Relaxed structures: amorphous Si60Al40 oxynitride with 28% N

A learned potential made each cell by melting and quenching, and DFT then relaxed it at 0 K.

A cell of the glass, with its volume free (Al15N17O43Si23), relaxed in r2SCAN+rVV10:
98
Lattice="10.8156 0 0 0 10.8156 0 0 0 10.8156" pbc="T T T"
Si 1.535 6.564 0.012
Si 4.054 8.274 0.048
Si 4.753 0.437 0.208
Al 9.722 8.608 0.211
Al 4.89 3.48 0.262
Al 7.724 10.163 0.383
Al 0.68 1.762 1.217
O 6.182 4.638 1.329
O 0.039 3.356 1.361
O 3.694 3.449 1.48
Si 9.508 4.161 1.528
O 3.942 7.905 1.633
O 4.404 0.935 1.716
O 1.746 6.511 1.706
O 10.196 0.789 1.93
Al 10.673 6.911 1.954
N 9.971 8.529 2.096
O 7.715 9.992 2.12
O 9.767 5.544 2.321
O 1.958 1.659 2.444
Si 3.519 2.154 2.396
O 8.319 3.506 2.422
Si 6.882 4.138 2.713
Si 3.041 7.083 2.684
Si 8.691 9.09 3.004
O 6.065 2.95 3.386
O 3.93 5.94 3.393
Si 10.338 0.583 3.478
O 6.716 5.478 3.707
O 2.218 7.956 3.73
O 0.975 10.708 3.796
N 3.67 2.253 4.07
O 10.038 1.973 4.248
O 9.324 10.307 4.19
Al 2.319 1.119 4.421
N 8.157 8.281 4.408
Si 5.135 5.767 4.493
Al 1.835 9.389 4.547
Si 5.107 2.782 4.704
Al 7.465 6.718 4.987
O 3.18 10.44 5.01
O 4.952 4.332 5.251
N 5.643 7.119 5.292
Si 0.063 2.734 5.398
Si 8.575 9.475 5.54
N 10.709 4.281 5.57
O 5.84 1.725 5.673
N 1.194 1.598 5.888
O 0.115 6.924 5.976
O 7.605 10.609 6.108
N 8.418 5.925 6.325
N 1.243 9.536 6.289
Si 10.093 5.525 6.479
Si 6.232 0.477 6.63
Si 0.208 8.29 6.822
O 9.537 8.992 6.757
Al 3.415 9.953 6.755
O 5.122 10.148 6.755
Si 1.076 0.328 6.998
Al 5.375 7.599 7.012
O 3.631 8.217 7.479
O 5.614 5.875 7.599
Al 7.354 5.367 7.661
O 2.542 0.359 7.855
O 4.851 3.242 7.872
N 2.721 5.674 7.959
O 6.646 8.294 7.997
O 10.677 0.396 8.057
O 6.449 1.119 8.109
N 10.64 5.215 8.129
O 8.028 3.83 8.174
O 0.99 7.905 8.22
Al 4.372 4.863 8.298
Si 2.525 7.312 8.352
O 1.943 3.157 8.473
Si 1.428 4.673 8.487
Si 5.589 2.243 8.893
Al 2.466 1.666 9.242
O 7.407 6.19 9.359
Si 6.909 7.815 9.515
O 9.231 1.882 9.649
Si 8.256 3.149 9.627
Si 10.417 0.746 9.655
Al 10.08 5.543 9.831
N 4.255 1.746 9.963
O 4.873 4.915 10.029
N 6.596 3.006 10.119
N 2.741 7.486 10.084
O 1.288 5.068 10.184
O 5.428 7.728 10.246
N 1.073 1.178 10.351
Al 6.741 4.973 10.493
N 7.985 8.484 10.542
O 9.627 10.344 10.454
N 8.832 4.44 10.719
O 3.926 9.882 10.684
O 6.312 0.2 10.784
N 10.706 7.041 10.806

A cell of the glass, with its volume free (Al15N17O43Si23), relaxed in r2SCAN+rVV10:
98
Lattice="10.6864 0 0 0 10.6864 0 0 0 10.6864" pbc="T T T"
O 6.19 8.849 0.437
Al 3.538 0.868 0.524
N 9.978 5.325 0.513
O 3.812 7.232 0.543
Al 9.703 8.953 0.462
N 5.051 2.017 0.895
Si 2.891 5.981 0.927
O 2.396 2.063 1.012
O 6.248 4.432 1.015
Si 6.877 10.273 0.954
N 10.521 1.736 1.068
N 8.504 10.114 1.166
Al 9.046 1.051 1.733
Si 6.122 2.897 1.782
O 1.639 6.5 1.782
O 7.628 2.216 1.851
O 3.72 4.998 1.89
O 10.337 8.23 1.86
O 3.725 10.4 1.856
Si 1.186 2.213 2.009
Si 10.217 4.748 2.089
O 0.804 3.797 2.348
O 6.311 10.47 2.601
Si 0.626 7.318 2.659
O 8.856 4.258 2.839
Al 5.116 5.018 2.861
Si 4.669 10.449 3.129
O 10.428 6.011 3.277
O 1.518 1.448 3.447
N 5.912 3.458 3.391
O 9.092 1.085 3.487
Al 8.036 2.664 3.678
O 1.435 8.2 3.723
N 4.375 8.939 3.905
O 5.283 6.315 3.953
Al 7.79 0.018 4.078
N 4.233 1.024 4.208
Al 9.096 5.283 4.378
O 7.922 6.536 4.45
Si 2.771 8.699 4.455
Si 2.582 1.084 4.64
O 7.008 1.458 4.658
Al 5.48 2.292 4.837
Si 4.852 7.555 4.835
O 8.796 3.555 5.053
N 8.086 9.351 5.197
O 2.113 10.086 5.182
N 3.292 7.484 5.543
Si 7.781 7.711 5.508
O 2.435 1.994 5.923
O 1.994 4.985 5.892
O 6.07 7.842 5.99
O 9.869 5.358 6.103
O 5.747 3.094 6.402
Si 9.467 3.772 6.533
Si 2.299 6.449 6.489
Al 1.19 9.243 6.622
Al 1.848 3.421 6.712
N 0.873 7.424 6.688
O 0.121 3.035 6.878
N 8.705 7.519 6.939
Al 8.782 9.375 6.928
Si 10.117 6.64 7.196
O 10.375 10.045 7.195
O 4.569 10.134 7.269
O 8.196 3.794 7.518
Al 5.822 9.034 7.48
Si 6.814 2.902 7.591
O 7.296 1.348 7.659
O 3.116 6.315 7.9
O 1.897 10.007 7.995
O 2.79 3.715 8.148
N 7.555 9.567 8.304
Al 3.473 10.68 8.488
N 10.163 5.908 8.786
Si 0.335 10.462 8.804
Si 7.874 0.483 8.932
Si 3.217 5.042 8.916
O 5.52 7.989 8.909
N 9.522 0.848 9.22
N 6.304 3.176 9.218
O 4.114 1.457 9.294
O 1.241 1.022 9.46
O 0.16 3.4 9.593
O 4.7 5.199 9.608
Al 7.123 8.291 9.623
O 7.39 5.671 9.727
O 0.084 9.219 9.813
Si 0.464 4.947 9.921
Si 5.546 1.839 9.985
Si 6.141 4.638 10.05
Si 8.965 6.086 10.027
Si 10.65 1.869 10.064
O 3.628 9.941 10.101
N 6.728 0.612 10.221
N 2.108 5.288 10.223
O 8.614 7.669 10.366
Al 4.524 8.495 10.383

A cell of the glass, with its volume free (Al16N16O44Si22), relaxed in r2SCAN+rVV10:
98
Lattice="10.4599 0 0 0 10.4599 0 0 0 10.4599" pbc="T T T"
N 1.256 1.159 0.132
Al 7.116 7.148 0.345
Si 8.669 3.715 0.408
O 6.688 0.214 0.544
O 7.356 2.792 0.559
Si 4.358 4.475 0.594
O 3.446 8.576 0.594
Si 8.335 9.986 0.564
Si 1.82 8.525 0.688
Al 5.135 9.633 0.747
O 1.493 6.956 0.85
N 8.297 8.392 0.883
O 8.661 5.319 0.967
O 2.854 4.717 1.238
Si 7.209 1.505 1.519
O 3.213 1.391 1.587
O 9.653 3.324 1.675
Si 1.586 0.822 1.752
O 5.439 4.407 1.766
N 8.71 0.669 1.882
N 1.335 9.539 1.948
Si 1.953 5.838 1.965
O 6.767 6.754 2.105
Si 9.5 4.831 2.398
O 5.115 9.693 2.516
O 0.622 5.231 2.647
Al 8.196 7.818 2.622
N 6.177 1.868 2.758
O 9.964 7.632 2.843
Al 4.416 1.715 2.855
Al 6.497 5.235 2.974
O 2.951 6.623 3.023
N 0.935 1.588 3.099
Si 9.729 1.011 3.285
Si 0.433 8.842 3.253
N 8.381 5.082 3.637
O 3.598 0.493 4.016
O 3.721 2.942 4.027
O 7.733 8.682 4.041
O 10.112 10.022 4.002
Si 4.881 9.822 4.131
Al 7.057 1.62 4.296
O 8.773 1.827 4.286
Al 2.283 1.717 4.373
O 5.406 5.061 4.381
Si 3.046 7.466 4.409
O 1.492 8.197 4.411
N 4.373 8.375 4.902
N 6.056 0.159 5.115
Si 4.796 3.746 5.053
Al 8.974 5.43 5.366
O 9.385 7.249 5.491
N 6.123 2.756 5.599
Si 8.193 8.438 5.574
O 2.654 6.549 5.695
Al 0.686 7.174 5.799
O 0.377 5.381 5.914
O 1.914 1.855 5.98
O 7.03 7.573 6.265
O 3.92 4.028 6.439
Si 6.118 1.151 6.461
Al 5.414 7.996 6.481
O 8.651 9.637 6.518
N 8.155 4.628 6.763
Si 7.141 3.33 7.021
Al 3.433 5.693 6.988
O 0.904 8.219 7.13
N 7.53 1.622 7.286
Si 1.3 2.002 7.433
O 5.031 6.41 7.398
O 4.774 1.325 7.479
O 0.413 3.346 7.512
Si 0.701 4.918 7.516
Al 8.894 0.416 7.708
O 5.307 9.286 7.691
O 2.779 10.022 7.733
N 0.306 0.755 7.912
O 2.214 5.123 8.017
Al 4.254 3.057 8.137
N 5.936 3.874 8.162
Si 1.936 8.701 8.185
Si 4.275 10.367 8.218
O 2.642 2.226 8.445
Al 8.647 5.216 8.431
O 10.215 5.903 8.364
Si 5.804 5.474 8.626
O 3.059 7.621 8.583
O 7.242 6.148 9.186
O 8.957 3.753 9.329
Si 0.238 0.342 9.525
N 9.063 0.012 9.595
O 1.184 9.107 9.672
O 4.232 0.276 9.827
N 4.697 5.675 9.903
Al 4.178 7.403 9.904
O 4.145 3.097 10.12
Al 2.999 1.709 10.198
O 5.715 8.191 10.301

A cell of the glass, with its volume free (Al15N17O43Si23), relaxed in r2SCAN+rVV10:
98
Lattice="10.4421 0 0 0 10.4421 0 0 0 10.4421" pbc="T T T"
Si 4.633 9.45 0.004
Al 5.419 1.921 0.102
N 4.133 0.604 0.218
O 7.119 1.751 0.262
N 1.423 0.395 0.4
Si 8.192 2.933 0.368
O 7.41 6.803 0.575
O 9.199 0.021 0.702
O 0.697 4.373 0.984
Si 9.003 6.999 1.046
N 4.845 3.006 1.43
Si 3.079 3.22 1.371
Al 5.815 7.077 1.479
O 5.185 8.833 1.534
O 1.349 8.358 1.629
O 8.725 3.287 1.87
O 9.361 5.798 2.037
O 9.058 8.251 2.047
Si 10.005 4.285 2.103
Si 9.125 9.862 2.142
O 3.281 4.669 2.219
Al 1.63 0.56 2.267
N 2.211 2.256 2.497
Si 4.852 4.241 2.53
O 5.801 5.591 2.534
O 7.748 10.106 2.985
O 10.408 0.02 3.092
O 3.464 7.445 3.138
Si 1.992 8.12 3.067
Al 4.529 8.838 3.215
O 6.262 7.681 3.388
O 2.73 9.792 3.418
N 0.107 3.806 3.681
Si 1.599 2.954 3.907
Si 7.171 8.969 3.97
O 0.915 7.883 4.206
N 5.237 4.006 4.286
Al 5.839 5.995 4.323
O 6.412 1.568 4.478
O 5.666 9.65 4.452
O 8.035 3.735 4.576
O 2.528 4.011 4.713
O 1.292 1.595 4.782
Al 0.04 0.399 4.907
Si 6.586 3.107 4.905
O 8.312 8.474 4.951
Si 9.572 3.968 5.074
Al 2.801 10.125 5.383
Si 5.575 0.563 5.485
Si 3.904 4.313 5.486
O 7.028 6.035 5.611
N 4.418 5.99 5.652
O 9.076 0.718 5.847
N 3.988 0.973 5.76
O 9.86 5.391 5.805
O 3.47 8.523 5.823
Al 0.733 8.006 5.947
N 1.093 9.835 6.15
Al 8.131 7.285 6.235
O 9.939 3.01 6.346
O 6.362 3.128 6.514
Si 3.316 7.046 6.49
N 1.724 6.62 6.645
N 6.406 0.377 6.947
O 3.741 3.602 6.912
O 6.66 7.976 7.04
Si 9.32 1.719 7.088
Al 5.824 6.388 7.066
Si 0.307 5.825 7.168
N 9.74 7.331 7.225
Al 3.746 1.911 7.363
Si 6.546 1.932 7.619
Si 1.203 10.348 7.816
O 4.203 6.885 7.939
O 8.085 2.092 8.055
Al 6.827 9.394 8.061
O 10.364 0.99 8.167
N 2.535 0.858 8.282
O 6.798 5.688 8.319
O 0.407 4.8 8.381
O 5.283 2.148 8.647
O 8.493 9.269 8.584
Si 9.725 8.259 8.712
N 0.766 9.066 8.85
O 5.911 9.31 9.507
Si 3.737 6.784 9.61
O 2.454 5.86 9.728
Al 1.425 4.45 9.816
Si 6.63 5.637 9.899
Si 2.681 1.244 9.973
Al 10.188 0.954 10.087
O 9.584 2.563 10.072
O 9.726 7.264 10.058
N 3.379 8.39 10.058
N 2.585 2.95 10.18
O 7.401 4.296 10.336
N 5.127 6.221 10.418
Al 1.695 8.948 10.439

A cell of the glass, with its volume free (Al15N17O43Si23), relaxed in r2SCAN+rVV10:
98
Lattice="10.5654 0 0 0 10.5654 0 0 0 10.5654" pbc="T T T"
Si 0.842 7.653 0.077
O 7.941 9.124 0.079
O 7.121 4.912 0.366
Al 8.568 0.898 0.491
O 5.947 2.74 0.471
N 1.399 9.235 0.474
Si 3.057 9.586 0.473
O 9.006 2.748 0.626
N 4.023 8.224 0.809
Al 0.158 3.349 0.98
N 10.238 7.383 1.365
Al 9.037 8.797 1.37
O 9.762 10.484 1.392
Al 0.973 0.057 1.741
O 7.232 0.785 1.675
Al 6.733 5.739 1.833
O 6.362 7.389 1.752
Si 6.221 2.075 1.871
O 0.827 2.023 1.975
O 2.918 10.496 1.954
O 0.081 4.666 2.139
Si 5.012 8.154 2.162
Si 10.033 6.122 2.414
O 4.806 1.659 2.506
O 8.344 5.827 2.711
N 5.422 9.647 2.807
O 7.048 3.027 2.914
Si 4.211 0.226 2.99
O 8.287 8.754 3.024
Al 7.135 10.168 3.158
N 5.781 5.245 3.29
O 4.107 7.353 3.303
O 0.843 0.388 3.628
Si 0.74 2.099 3.642
O 3.216 4.831 3.833
Si 4.416 5.951 3.981
Al 8.287 7.279 4.035
Si 6.329 3.889 4.09
N 10.008 6.318 4.225
O 2.182 2.542 4.254
N 9.922 2.777 4.324
Al 9.251 4.454 4.302
O 7.541 0.659 4.403
O 0.848 8.589 4.408
O 3.692 0.318 4.47
O 5.04 3.103 4.722
Si 3.416 3.48 4.705
O 7.618 4.286 5.119
Si 0.674 10.088 5.054
Al 8.806 1.447 5.236
Si 0.529 7.222 5.265
O 4.667 6.057 5.584
O 7.568 7.412 5.554
O 1.723 6.288 5.728
N 10.058 0.322 5.9
Al 3.613 10.27 6.048
O 1.853 10.291 6.215
N 3.291 3.797 6.414
O 10.387 7.873 6.561
O 4.383 8.881 6.618
O 8.064 2.271 6.683
Si 4.522 5.136 6.893
Al 2.008 5.253 7.066
O 4.061 1.002 7.165
Al 7.594 4.231 7.152
Si 7.682 7.288 7.187
Al 0.595 0.603 7.356
O 5.893 4.52 7.35
Si 3.476 2.488 7.581
N 8.563 5.83 7.577
O 1.827 2.097 7.781
O 6.145 7.259 7.769
N 0.547 4.638 7.935
O 3.45 5.655 7.97
Si 5.066 8.473 8.013
Si 10.082 8.53 8.046
N 8.37 8.663 7.983
O 10.129 2.003 8.216
Si 8.432 1.96 8.264
O 0.302 9.862 8.441
Si 0.746 3.107 8.604
Si 9.932 5.739 8.645
N 5.875 9.825 8.73
N 7.821 3.404 8.828
N 4.4 2.675 8.941
O 3.895 7.838 8.946
Al 4.762 0.763 8.956
N 10.556 7.287 9.14
Si 7.525 9.653 9.129
N 8.139 0.683 9.284
O 3.536 0.111 9.981
Al 5.182 3.933 9.994
O 1.101 3.07 10.145
O 9.609 4.955 10.109
Si 8.277 4.004 10.285
Si 3.702 6.905 10.277
O 4.559 5.524 10.476
O 2.103 6.594 10.562
